Relaxed structures from a DFT study of B on C's site at the Si core of the basal 30° Shockley partial in SiC (P63mc)

They can include metastable forms and reference structures, such as a clean host or a free molecule. Learned potentials proposed many of the starting structures, and made any amorphous part.

The defect in the dipole's cell (BC447Si448, charge -1), relaxed in r2SCAN:
896
Lattice="19.1785 -20.1684 -0.681 18.2296 20.1684 0.7312 0 0 12.3107" pbc="T T T"
Si 11.87 0.264 0.046
Si 20.818 -2.2 0.131
C 15.395 -0.33 0.086
C 17.272 -17.958 0.193
Si 20.835 -17.334 0.196
C 20.888 -15.444 0.249
C 20.897 -5.353 0.24
Si 19.107 -4.728 0.227
C 19.049 -2.833 0.157
C 24.407 -2.797 0.194
Si 15.492 -2.219 0.192
Si 26.202 -2.134 0.198
C 15.553 -15.434 0.286
Si 19.113 -14.81 0.26
C 19.141 -12.914 0.29
C 24.502 -12.929 0.313
Si 15.585 -12.289 0.325
Si 20.926 -12.29 0.291
C 15.593 -10.404 0.324
C 20.932 -10.399 0.301
Si 17.37 -9.772 0.301
Si 22.715 -9.762 0.322
C 17.362 -7.88 0.283
C 22.706 -7.862 0.315
Si 15.584 -7.261 0.297
Si 20.921 -7.243 0.282
C 15.562 -5.376 0.27
Si 13.783 -4.756 0.31
Si 24.481 -4.692 0.275
C 13.742 -2.863 0.275
Si 10.251 -2.319 0.336
C 13.807 -12.903 0.364
C 10.258 -10.39 0.426
C 26.288 -10.408 0.384
Si 12.037 -9.775 0.375
C 12.034 -7.893 0.355
Si 10.254 -7.286 0.416
Si 26.283 -7.214 0.395
C 10.25 -5.414 0.42
C 26.277 -5.324 0.366
Si 28.071 -9.769 0.451
C 28.068 -7.864 0.478
Si 8.48 -4.786 0.495
Si 29.896 -4.697 0.54
C 8.487 -2.907 0.535
C 31.679 -5.353 0.599
C 29.969 -2.801 0.62
Si 8.668 0.247 0.591
C 3.222 -2.845 0.666
Si 4.999 -2.222 0.65
Si 31.761 -2.194 0.699
C 5.075 -0.328 0.748
C 31.891 -0.296 0.844
Si 3.326 0.311 0.777
Si 35.422 0.319 0.84
Si 30.152 0.351 0.915
C 3.426 2.201 0.874
Si 7.051 2.786 0.938
C 8.848 2.113 0.989
C 30.209 2.251 1.031
Si 33.739 2.844 0.963
C 7.09 4.683 0.996
Si 5.303 5.337 0.964
Si 7.112 7.86 1.04
Si 28.481 2.968 1.142
Si 10.699 5.296 1.122
Si 32.018 5.374 1.07
C 10.691 7.209 1.124
C 28.492 4.828 1.163
Si 26.711 5.42 1.239
C 26.709 7.299 1.231
Si 12.473 7.852 1.206
Si 28.489 7.903 1.172
C 12.467 9.749 1.217
Si 24.927 10.398 1.227
C 24.93 12.28 1.222
Si 12.474 12.922 1.248
C 24.993 2.264 1.319
C 12.498 4.682 1.258
C 23.18 4.757 1.321
Si 16.078 5.349 1.327
Si 21.404 5.373 1.341
C 16.053 7.245 1.283
C 21.384 7.266 1.309
Si 17.828 7.876 1.304
Si 23.154 7.896 1.283
C 17.819 9.765 1.292
C 23.15 9.777 1.265
Si 14.249 10.389 1.262
Si 19.597 10.399 1.292
C 14.257 12.288 1.283
C 19.605 12.292 1.3
Si 17.828 12.915 1.309
Si 23.159 12.908 1.269
C 17.856 14.804 1.34
C 23.176 14.791 1.3
Si 16.082 15.438 1.34
Si 21.411 15.43 1.337
Si 25.072 0.361 1.435
C 14.341 2.189 1.421
C 19.705 2.216 1.426
Si 12.525 2.785 1.353
Si 17.919 2.836 1.425
Si 23.222 2.867 1.371
C 17.865 4.726 1.357
C 16.138 17.333 1.403
Si 17.924 17.963 1.419
C 23.339 -0.293 1.526
Si 19.808 0.32 1.532
C 18.006 19.858 1.497
C 18.058 -0.321 1.573
Si 14.453 0.298 1.599
C 19.932 -17.96 1.721
Si 18.167 -17.33 1.74
C 16.392 -2.846 1.731
C 21.719 -2.821 1.697
Si 18.15 -2.211 1.684
Si 23.494 -2.181 1.687
C 12.663 -0.352 1.694
C 18.216 -15.44 1.794
Si 16.446 -14.806 1.824
Si 21.792 -14.816 1.797
C 21.819 -12.918 1.828
Si 18.252 -12.29 1.834
Si 23.606 -12.295 1.85
C 18.26 -10.402 1.839
Si 20.04 -9.768 1.837
C 14.695 -7.881 1.845
C 20.03 -7.873 1.822
Si 18.249 -7.253 1.815
C 18.225 -5.365 1.778
C 23.58 -5.336 1.817
Si 16.443 -4.739 1.791
Si 21.784 -4.716 1.773
C 27.208 -2.724 1.839
Si 12.829 -2.235 1.806
C 16.472 -12.913 1.854
Si 12.925 -12.276 1.914
C 12.928 -10.397 1.906
C 23.609 -10.4 1.868
Si 14.703 -9.772 1.866
Si 25.393 -9.762 1.914
C 25.385 -7.858 1.922
Si 12.914 -7.267 1.882
Si 23.599 -7.229 1.859
C 12.895 -5.38 1.866
Si 11.115 -4.759 1.942
Si 27.188 -4.652 1.898
C 11.068 -2.833 1.95
Si 9.365 -9.775 1.974
C 9.363 -7.899 1.961
Si 7.59 -7.277 2.021
Si 28.964 -7.221 2.032
C 7.599 -5.401 2.044
C 28.977 -5.319 2.052
Si 5.84 -4.751 2.105
Si 7.666 -2.26 2.116
Si 29.051 -2.164 2.143
Si 32.583 -4.722 2.161
C 5.878 -2.857 2.163
C 32.645 -2.826 2.236
Si 2.349 -2.21 2.216
C 7.827 -0.368 2.194
Si 34.436 -2.202 2.271
C 2.422 -0.315 2.294
Si 0.668 0.318 2.317
Si 6.026 0.286 2.277
Si 27.638 0.546 2.344
C 34.527 -0.306 2.369
Si 32.766 0.328 2.406
C 6.126 2.173 2.444
Si 4.344 2.819 2.43
C 29.28 -0.291 2.458
C 32.848 2.22 2.499
C 4.395 4.711 2.487
Si 9.782 2.726 2.619
Si 31.094 2.863 2.569
C 9.792 4.644 2.625
C 31.128 4.753 2.617
Si 8.001 5.309 2.559
C 8.008 7.219 2.584
C 27.62 2.369 2.704
Si 29.371 5.418 2.694
C 29.378 7.297 2.703
Si 9.793 7.849 2.653
C 9.788 9.752 2.68
Si 11.569 10.393 2.746
Si 25.852 2.919 2.824
C 25.829 4.795 2.798
Si 13.396 5.328 2.799
Si 24.055 5.397 2.843
C 13.376 7.229 2.761
C 18.721 7.255 2.85
C 24.044 7.284 2.82
Si 15.155 7.866 2.811
Si 20.494 7.884 2.845
Si 25.819 7.903 2.776
C 15.145 9.758 2.807
C 20.486 9.771 2.829
C 25.816 9.778 2.758
Si 16.926 10.394 2.829
Si 22.263 10.402 2.809
C 11.571 12.298 2.773
C 16.934 12.29 2.843
C 22.269 12.29 2.811
Si 15.153 12.915 2.831
Si 20.496 12.914 2.839
C 11.608 2.134 2.895
C 22.353 2.233 2.929
Si 15.24 2.823 2.949
C 15.191 4.713 2.867
C 20.526 4.737 2.892
Si 18.746 5.361 2.889
C 15.182 14.806 2.864
C 20.519 14.801 2.87
Si 18.75 15.435 2.889
C 18.798 17.329 2.947
C 26.053 -0.243 2.988
Si 22.445 0.336 3.044
C 17.037 2.206 2.974
Si 20.576 2.847 2.951
C 15.403 -0.335 3.13
C 20.696 -0.31 3.091
Si 17.15 0.31 3.087
C 19.045 -2.834 3.238
Si 20.811 -2.199 3.212
C 17.272 -17.957 3.271
Si 20.837 -17.334 3.272
C 20.889 -15.444 3.326
Si 19.114 -14.81 3.337
C 15.563 -5.376 3.344
C 20.894 -5.354 3.319
Si 19.105 -4.729 3.306
C 13.742 -2.868 3.331
C 24.444 -2.786 3.259
Si 15.492 -2.223 3.257
Si 26.239 -2.119 3.282
Si 11.793 0.254 3.294
C 15.554 -15.434 3.364
C 13.808 -12.903 3.442
C 19.141 -12.915 3.368
C 24.5 -12.926 3.391
Si 15.586 -12.289 3.401
Si 20.926 -12.29 3.368
C 15.593 -10.404 3.399
C 20.932 -10.4 3.379
Si 17.37 -9.772 3.378
Si 22.714 -9.764 3.4
C 12.034 -7.892 3.432
C 17.362 -7.88 3.359
C 22.704 -7.865 3.393
Si 15.584 -7.262 3.374
Si 20.919 -7.244 3.36
C 26.281 -5.303 3.434
Si 13.784 -4.758 3.383
Si 24.48 -4.689 3.351
C 10.257 -10.389 3.504
C 26.289 -10.408 3.462
Si 12.038 -9.775 3.451
Si 28.071 -9.767 3.528
Si 10.254 -7.288 3.485
Si 26.284 -7.211 3.467
C 10.249 -5.417 3.491
C 28.067 -7.857 3.554
Si 8.477 -4.791 3.584
Si 29.891 -4.698 3.626
C 8.475 -2.918 3.645
Si 10.23 -2.317 3.596
C 31.674 -5.351 3.677
C 3.223 -2.845 3.738
C 29.939 -2.802 3.7
Si 5.001 -2.222 3.719
Si 31.749 -2.189 3.778
C 5.084 -0.328 3.792
Si 3.33 0.311 3.834
Si 8.595 0.261 3.84
C 31.864 -0.293 3.937
Si 35.424 0.32 3.918
C 3.429 2.2 3.948
Si 30.102 0.349 4.008
Si 7.037 2.802 4.023
Si 33.74 2.845 4.041
Si 5.3 5.342 4.042
C 8.813 2.137 4.085
C 30.206 2.241 4.111
C 7.082 4.693 4.075
Si 32.019 5.374 4.148
Si 7.112 7.859 4.118
C 10.219 -0.507 4.159
Si 28.474 2.926 4.228
C 28.487 4.804 4.244
Si 10.7 5.296 4.197
C 10.691 7.21 4.2
Si 28.488 7.906 4.25
C 12.503 4.687 4.329
Si 26.714 5.416 4.318
C 26.711 7.297 4.309
Si 12.473 7.853 4.283
C 12.466 9.752 4.294
C 23.15 9.777 4.342
Si 14.248 10.39 4.34
Si 24.927 10.399 4.304
C 24.93 12.282 4.299
Si 12.471 12.924 4.326
Si 23.16 12.908 4.345
C 24.996 2.265 4.388
Si 12.538 2.795 4.425
Si 23.224 2.866 4.445
C 17.864 4.725 4.436
C 23.181 4.756 4.398
Si 16.076 5.348 4.405
Si 21.405 5.373 4.418
C 16.052 7.244 4.361
C 21.384 7.266 4.386
Si 17.828 7.876 4.382
Si 23.154 7.897 4.36
C 17.819 9.765 4.37
Si 19.597 10.399 4.37
C 14.254 12.29 4.361
C 19.605 12.292 4.378
Si 17.828 12.915 4.387
C 17.856 14.804 4.419
C 23.176 14.792 4.373
Si 16.082 15.438 4.418
Si 21.412 15.431 4.412
Si 25.114 0.37 4.494
C 14.357 2.19 4.494
C 19.701 2.216 4.505
Si 17.915 2.835 4.504
C 16.139 17.332 4.481
Si 17.925 17.963 4.497
C 23.36 -0.287 4.583
Si 19.795 0.32 4.612
C 18.006 19.858 4.576
C 12.848 -0.367 4.75
C 18.038 -0.32 4.653
Si 14.538 0.297 4.661
C 19.935 -17.961 4.798
Si 18.168 -17.331 4.818
Si 21.784 -4.716 4.849
C 16.38 -2.843 4.809
C 21.729 -2.82 4.767
Si 18.14 -2.209 4.762
Si 23.506 -2.175 4.758
C 18.217 -15.44 4.871
Si 16.447 -14.806 4.902
Si 21.79 -14.812 4.876
C 16.471 -12.912 4.932
C 21.817 -12.916 4.906
Si 18.252 -12.29 4.912
Si 23.606 -12.294 4.928
C 18.259 -10.402 4.916
C 23.61 -10.399 4.946
Si 14.708 -9.777 4.944
Si 20.039 -9.768 4.915
C 14.706 -7.894 4.923
C 20.028 -7.873 4.9
Si 18.247 -7.253 4.892
Si 23.598 -7.23 4.934
C 12.928 -5.419 4.943
C 18.22 -5.365 4.856
C 23.58 -5.337 4.89
Si 16.437 -4.738 4.869
C 27.195 -2.73 4.892
Si 12.874 -2.262 4.88
Si 12.925 -12.275 4.99
C 12.929 -10.396 4.983
Si 25.394 -9.76 4.99
C 9.366 -7.891 5.04
C 25.387 -7.851 4.996
Si 12.931 -7.287 4.96
Si 11.155 -4.838 5.017
Si 27.185 -4.656 4.981
C 11.168 -3.009 5.019
Si 9.367 -9.771 5.052
Si 7.589 -7.279 5.1
Si 28.963 -7.222 5.113
C 7.591 -5.406 5.125
C 28.973 -5.321 5.132
Si 5.83 -4.757 5.183
Si 32.582 -4.723 5.239
C 5.845 -2.87 5.243
Si 7.603 -2.252 5.198
Si 29.02 -2.15 5.228
C 32.64 -2.828 5.307
Si 2.357 -2.21 5.294
Si 34.435 -2.202 5.346
C 7.616 -0.359 5.295
C 2.441 -0.314 5.37
C 34.53 -0.307 5.443
Si 0.677 0.316 5.394
Si 5.93 0.302 5.368
C 29.163 -0.262 5.52
Si 32.773 0.328 5.475
C 6.102 2.187 5.525
Si 4.334 2.831 5.51
C 32.85 2.22 5.575
Si 31.095 2.861 5.642
C 4.389 4.719 5.565
Si 8.003 5.309 5.636
Si 9.8 2.739 5.687
C 9.798 4.651 5.702
C 31.128 4.752 5.692
C 8.009 7.219 5.662
Si 9.793 7.849 5.73
C 27.59 2.374 5.778
Si 29.372 5.419 5.763
C 13.374 7.228 5.839
C 29.378 7.297 5.777
C 9.788 9.753 5.757
C 25.817 9.78 5.835
Si 11.569 10.394 5.824
C 10.245 -0.516 5.898
Si 25.836 2.93 5.897
C 15.189 4.712 5.948
C 25.822 4.802 5.875
Si 13.394 5.325 5.88
Si 24.052 5.401 5.921
C 18.722 7.255 5.927
C 24.042 7.286 5.897
Si 15.154 7.865 5.888
Si 20.494 7.884 5.923
Si 25.819 7.904 5.853
C 15.144 9.758 5.885
C 20.487 9.771 5.907
Si 16.925 10.394 5.907
Si 22.263 10.402 5.886
C 11.57 12.3 5.851
C 16.933 12.29 5.92
C 22.27 12.292 5.888
Si 15.152 12.915 5.909
Si 20.497 12.915 5.917
C 15.181 14.806 5.941
C 20.521 14.802 5.948
C 25.944 -0.281 6.041
C 11.638 2.153 5.955
C 22.356 2.232 6.004
Si 15.236 2.822 6.03
Si 20.578 2.847 6.027
C 20.527 4.737 5.969
Si 18.747 5.36 5.966
Si 18.752 15.436 5.966
C 18.804 17.33 6.024
Si 22.455 0.335 6.109
Si 27.588 0.552 6.142
C 17.034 2.206 6.056
C 15.394 -0.33 6.241
C 20.702 -0.311 6.161
Si 11.87 0.264 6.201
Si 17.146 0.311 6.185
C 17.272 -17.957 6.348
C 19.046 -2.834 6.31
C 24.427 -2.8 6.333
Si 15.491 -2.22 6.347
Si 20.813 -2.2 6.284
Si 26.211 -2.14 6.346
Si 20.835 -17.334 6.351
C 15.554 -15.434 6.441
C 20.888 -15.444 6.404
Si 19.113 -14.81 6.415
C 19.141 -12.915 6.446
Si 20.926 -12.29 6.446
C 17.362 -7.88 6.438
Si 20.919 -7.244 6.436
C 15.562 -5.376 6.426
C 20.894 -5.355 6.394
Si 19.105 -4.729 6.382
Si 24.472 -4.696 6.43
C 13.741 -2.863 6.43
C 13.807 -12.903 6.519
C 24.502 -12.929 6.469
Si 15.585 -12.289 6.48
C 15.593 -10.404 6.48
C 20.931 -10.4 6.457
C 26.289 -10.408 6.538
Si 12.037 -9.775 6.53
Si 17.37 -9.772 6.456
Si 22.714 -9.763 6.477
C 12.034 -7.892 6.511
C 22.704 -7.864 6.469
Si 15.583 -7.261 6.453
Si 26.282 -7.211 6.547
C 26.277 -5.303 6.51
Si 13.783 -4.756 6.466
Si 10.251 -2.319 6.492
C 10.258 -10.39 6.582
Si 28.071 -9.767 6.606
C 28.066 -7.857 6.633
Si 10.254 -7.286 6.572
C 10.25 -5.414 6.576
Si 8.48 -4.786 6.65
Si 29.891 -4.695 6.705
C 8.487 -2.907 6.69
Si 8.668 0.247 6.746
C 31.674 -5.35 6.755
C 3.222 -2.845 6.822
C 29.94 -2.799 6.766
Si 4.999 -2.222 6.806
Si 31.752 -2.194 6.851
C 5.075 -0.328 6.904
Si 3.326 0.311 6.933
C 31.88 -0.297 6.997
Si 35.422 0.32 6.994
C 3.426 2.201 7.029
Si 30.137 0.339 7.074
C 8.848 2.113 7.144
Si 7.051 2.786 7.093
Si 33.739 2.844 7.118
Si 5.303 5.337 7.119
C 30.202 2.242 7.182
C 7.091 4.683 7.151
Si 32.018 5.374 7.225
Si 7.112 7.859 7.195
Si 28.479 2.969 7.298
C 28.491 4.828 7.318
Si 10.699 5.296 7.277
C 10.691 7.21 7.279
Si 28.489 7.903 7.327
C 12.498 4.682 7.413
Si 26.711 5.42 7.395
C 16.053 7.245 7.438
C 26.709 7.299 7.386
Si 12.473 7.853 7.361
Si 23.154 7.896 7.439
C 12.465 9.753 7.371
C 17.819 9.765 7.447
C 23.15 9.777 7.42
Si 14.248 10.39 7.417
Si 19.597 10.399 7.447
Si 24.927 10.399 7.382
C 14.254 12.29 7.438
C 24.93 12.28 7.378
Si 12.471 12.925 7.406
Si 23.16 12.908 7.425
C 24.993 2.262 7.464
Si 12.525 2.785 7.509
Si 23.222 2.867 7.523
C 17.865 4.726 7.513
C 23.18 4.756 7.476
Si 16.078 5.349 7.482
Si 21.404 5.373 7.497
C 21.384 7.266 7.464
Si 17.828 7.876 7.459
C 19.605 12.292 7.455
Si 17.828 12.915 7.464
C 17.856 14.804 7.495
C 23.176 14.791 7.456
Si 16.083 15.438 7.495
Si 21.411 15.43 7.492
Si 25.065 0.361 7.583
C 14.341 2.189 7.577
C 19.705 2.216 7.582
Si 17.919 2.836 7.581
C 16.14 17.333 7.555
Si 17.925 17.963 7.573
C 18.058 -0.322 7.728
C 23.333 -0.296 7.672
Si 19.807 0.319 7.688
C 18.006 19.858 7.651
C 21.718 -2.823 7.841
Si 18.15 -2.211 7.839
Si 23.493 -2.185 7.838
C 12.663 -0.353 7.849
Si 14.453 0.298 7.755
C 19.932 -17.96 7.876
Si 18.167 -17.33 7.895
C 18.216 -15.44 7.949
C 18.225 -5.365 7.934
Si 16.442 -4.74 7.946
Si 21.782 -4.718 7.926
C 16.392 -2.847 7.886
C 27.194 -2.717 7.932
Si 16.446 -14.806 7.98
Si 21.792 -14.816 7.953
C 16.472 -12.913 8.01
C 21.818 -12.919 7.983
Si 18.252 -12.29 7.989
Si 23.606 -12.295 8.005
C 18.26 -10.402 7.994
C 23.608 -10.401 8.022
Si 14.703 -9.772 8.021
Si 20.04 -9.768 7.992
C 14.695 -7.881 8.001
C 20.03 -7.873 7.978
Si 12.914 -7.267 8.038
Si 18.249 -7.253 7.97
Si 23.598 -7.231 8.012
C 12.895 -5.38 8.021
C 23.577 -5.339 7.968
Si 12.829 -2.235 7.962
Si 12.924 -12.276 8.069
C 12.928 -10.397 8.061
Si 9.365 -9.775 8.129
Si 25.392 -9.764 8.066
C 9.363 -7.899 8.116
C 25.383 -7.862 8.069
Si 11.115 -4.759 8.098
Si 27.181 -4.648 8.063
C 11.068 -2.833 8.105
Si 7.59 -7.277 8.177
Si 28.962 -7.219 8.193
C 7.599 -5.401 8.2
C 28.973 -5.315 8.211
Si 5.84 -4.751 8.26
Si 32.583 -4.722 8.318
C 5.878 -2.857 8.319
Si 7.666 -2.26 8.272
Si 29.041 -2.165 8.318
C 7.827 -0.368 8.35
C 32.649 -2.826 8.38
Si 2.349 -2.21 8.372
Si 34.437 -2.202 8.421
C 2.422 -0.315 8.449
Si 6.026 0.286 8.432
C 34.525 -0.306 8.522
Si 0.668 0.318 8.472
Si 27.627 0.547 8.504
C 29.269 -0.292 8.621
Si 32.763 0.328 8.56
C 6.126 2.173 8.6
Si 4.344 2.819 8.585
C 4.395 4.711 8.643
C 32.847 2.221 8.652
Si 31.092 2.861 8.722
Si 8.001 5.309 8.714
C 8.008 7.219 8.739
Si 9.782 2.726 8.775
C 9.792 4.644 8.78
C 31.127 4.753 8.769
Si 29.37 5.417 8.849
Si 9.793 7.849 8.808
C 9.788 9.752 8.834
C 27.618 2.371 8.859
C 13.376 7.229 8.915
C 29.377 7.296 8.858
Si 25.818 7.902 8.932
C 25.816 9.778 8.913
Si 11.569 10.394 8.901
C 11.57 12.3 8.929
Si 25.849 2.916 8.978
C 15.191 4.712 9.022
C 20.527 4.737 9.047
C 25.827 4.793 8.952
Si 13.396 5.328 8.954
Si 18.746 5.36 9.044
Si 24.055 5.397 8.999
C 18.721 7.255 9.005
C 24.043 7.283 8.975
Si 15.155 7.866 8.965
Si 20.494 7.884 9.001
C 15.145 9.758 8.962
C 20.486 9.771 8.984
Si 16.926 10.394 8.984
Si 22.263 10.402 8.964
C 16.934 12.29 8.998
C 22.269 12.29 8.966
Si 15.154 12.915 8.987
Si 20.496 12.914 8.994
C 15.183 14.806 9.018
C 20.519 14.801 9.025
Si 18.751 15.435 9.044
C 26.028 -0.224 9.116
C 11.608 2.134 9.051
C 17.038 2.206 9.129
C 22.355 2.232 9.083
Si 15.24 2.823 9.104
Si 20.578 2.847 9.106
C 18.799 17.329 9.102
C 20.697 -0.311 9.245
Si 17.151 0.31 9.242
Si 22.447 0.333 9.198
C 15.404 -0.335 9.286
C 17.271 -17.957 9.425
Si 20.836 -17.334 9.427
C 19.047 -2.834 9.392
C 24.422 -2.787 9.392
Si 15.492 -2.223 9.412
Si 20.815 -2.2 9.365
Si 26.225 -2.103 9.412
Si 11.793 0.254 9.45
C 15.554 -15.434 9.518
C 20.888 -15.444 9.482
Si 19.114 -14.81 9.493
C 19.141 -12.915 9.523
C 24.499 -12.927 9.546
Si 20.926 -12.29 9.523
C 20.932 -10.4 9.534
Si 17.37 -9.772 9.533
C 17.362 -7.88 9.514
C 22.705 -7.865 9.548
Si 15.584 -7.262 9.53
Si 20.92 -7.244 9.515
C 15.563 -5.376 9.5
C 20.895 -5.354 9.474
Si 13.784 -4.758 9.538
Si 19.106 -4.729 9.461
Si 24.484 -4.688 9.503
C 13.743 -2.867 9.487
C 13.807 -12.903 9.596
Si 15.586 -12.289 9.556
C 15.593 -10.404 9.554
C 26.288 -10.408 9.616
Si 12.037 -9.775 9.606
Si 22.715 -9.764 9.555
C 12.034 -7.893 9.588
Si 10.254 -7.288 9.64
Si 26.281 -7.217 9.617
C 10.249 -5.417 9.646
C 26.272 -5.332 9.575
C 10.257 -10.389 9.66
Si 28.071 -9.768 9.683
C 28.067 -7.863 9.71
Si 8.477 -4.792 9.739
C 31.679 -5.354 9.832
Si 29.895 -4.696 9.792
C 8.475 -2.918 9.801
C 29.976 -2.803 9.845
Si 10.23 -2.317 9.752
C 3.223 -2.845 9.893
Si 5.001 -2.222 9.875
Si 31.76 -2.19 9.926
C 5.084 -0.328 9.947
Si 3.33 0.311 9.99
Si 8.595 0.261 9.996
C 31.868 -0.292 10.089
Si 35.424 0.32 10.072
C 3.429 2.2 10.103
Si 30.106 0.353 10.169
C 8.813 2.137 10.241
Si 7.037 2.802 10.178
Si 33.739 2.845 10.195
C 7.082 4.693 10.23
Si 5.3 5.342 10.198
C 10.219 -0.507 10.314
C 30.209 2.246 10.263
Si 32.019 5.374 10.302
Si 7.111 7.86 10.273
Si 28.474 2.925 10.384
C 28.487 4.804 10.399
Si 10.7 5.296 10.352
C 10.691 7.209 10.355
Si 12.474 7.851 10.438
Si 28.488 7.905 10.405
C 12.467 9.749 10.448
C 24.996 2.267 10.544
C 12.504 4.687 10.484
Si 26.712 5.413 10.473
C 16.052 7.244 10.516
C 21.384 7.266 10.541
C 26.71 7.295 10.464
Si 17.828 7.875 10.537
Si 23.154 7.896 10.516
C 17.819 9.764 10.525
C 23.15 9.777 10.498
Si 14.249 10.389 10.495
Si 19.597 10.398 10.525
Si 24.927 10.399 10.459
C 14.257 12.288 10.515
C 19.605 12.292 10.533
C 24.93 12.282 10.454
Si 12.473 12.923 10.484
Si 17.829 12.914 10.542
Si 23.16 12.908 10.5
C 23.176 14.792 10.528
Si 25.115 0.369 10.648
C 14.358 2.19 10.649
Si 12.538 2.795 10.58
Si 23.225 2.865 10.6
C 17.864 4.725 10.591
C 23.181 4.756 10.553
Si 16.077 5.348 10.56
Si 21.405 5.373 10.574
C 17.856 14.804 10.573
Si 16.083 15.437 10.573
Si 21.411 15.431 10.568
C 16.139 17.333 10.634
C 23.36 -0.288 10.737
C 19.703 2.215 10.661
Si 17.917 2.834 10.659
Si 17.924 17.962 10.651
C 18.006 19.858 10.731
C 18.04 -0.32 10.809
Si 14.538 0.297 10.817
Si 19.799 0.318 10.767
C 21.729 -2.819 10.922
Si 18.144 -2.21 10.918
Si 23.511 -2.179 10.911
C 12.848 -0.367 10.905
C 19.935 -17.961 10.954
Si 18.167 -17.331 10.973
C 18.217 -15.441 11.027
Si 21.789 -14.812 11.031
Si 18.248 -7.252 11.048
C 18.222 -5.364 11.012
C 23.583 -5.335 11.045
Si 16.438 -4.738 11.025
Si 21.789 -4.715 11.004
C 16.382 -2.843 10.965
B 27.215 -2.715 11.015
Si 12.874 -2.262 11.035
Si 16.446 -14.806 11.057
C 16.471 -12.912 11.087
C 21.817 -12.916 11.061
Si 12.925 -12.275 11.146
Si 18.252 -12.29 11.067
Si 23.606 -12.295 11.084
C 12.929 -10.396 11.139
C 18.26 -10.402 11.072
C 23.609 -10.4 11.101
Si 14.708 -9.778 11.099
Si 20.039 -9.768 11.07
Si 25.394 -9.761 11.146
C 14.706 -7.894 11.078
C 20.03 -7.872 11.056
Si 12.931 -7.287 11.115
Si 23.602 -7.228 11.09
C 12.928 -5.419 11.098
Si 27.193 -4.671 11.131
Si 9.366 -9.772 11.207
C 9.366 -7.891 11.195
C 25.387 -7.855 11.151
Si 11.155 -4.838 11.172
C 11.168 -3.009 11.174
Si 7.589 -7.279 11.256
Si 28.972 -7.232 11.269
C 7.591 -5.406 11.28
C 28.991 -5.353 11.289
Si 5.83 -4.757 11.338
Si 32.584 -4.724 11.394
C 5.845 -2.87 11.398
Si 7.603 -2.252 11.354
Si 2.356 -2.21 11.449
Si 29.048 -2.134 11.389
C 32.647 -2.828 11.462
Si 34.436 -2.203 11.501
C 7.616 -0.359 11.45
C 2.44 -0.314 11.526
Si 0.676 0.316 11.55
Si 5.93 0.302 11.523
C 34.533 -0.307 11.598
Si 32.776 0.328 11.629
C 29.196 -0.236 11.689
C 6.102 2.187 11.68
C 32.851 2.221 11.73
Si 4.334 2.831 11.665
C 4.388 4.719 11.721
Si 9.801 2.739 11.842
Si 31.097 2.864 11.797
C 31.129 4.754 11.847
Si 8.003 5.309 11.791
C 8.009 7.219 11.817
C 27.593 2.373 11.935
C 9.798 4.651 11.857
Si 29.372 5.419 11.918
C 29.378 7.298 11.932
Si 9.793 7.848 11.885
C 9.789 9.75 11.912
C 25.822 4.799 12.032
Si 13.394 5.325 12.035
C 13.375 7.227 11.994
Si 15.154 7.865 12.044
Si 25.819 7.903 12.008
C 15.145 9.757 12.04
C 25.817 9.78 11.99
Si 11.572 10.389 11.979
Si 22.263 10.402 12.042
C 11.577 12.287 12.006
C 22.27 12.292 12.043
C 10.245 -0.516 12.053
C 11.638 2.153 12.11
Si 25.838 2.926 12.055
C 15.19 4.712 12.103
C 20.528 4.736 12.125
Si 18.747 5.36 12.121
Si 24.052 5.4 12.076
C 18.722 7.255 12.082
C 24.042 7.286 12.053
Si 20.494 7.884 12.078
C 20.487 9.771 12.062
Si 16.926 10.393 12.062
C 16.934 12.289 12.076
Si 15.154 12.914 12.064
Si 20.497 12.915 12.072
C 15.184 14.805 12.097
C 20.521 14.802 12.103
Si 18.752 15.436 12.122
C 25.936 -0.257 12.21
C 17.035 2.206 12.211
C 22.359 2.232 12.161
Si 15.237 2.822 12.185
Si 20.58 2.846 12.183
C 18.802 17.33 12.18
C 20.706 -0.311 12.319
Si 17.146 0.311 12.34
Si 22.46 0.334 12.266
Si 27.596 0.546 12.293
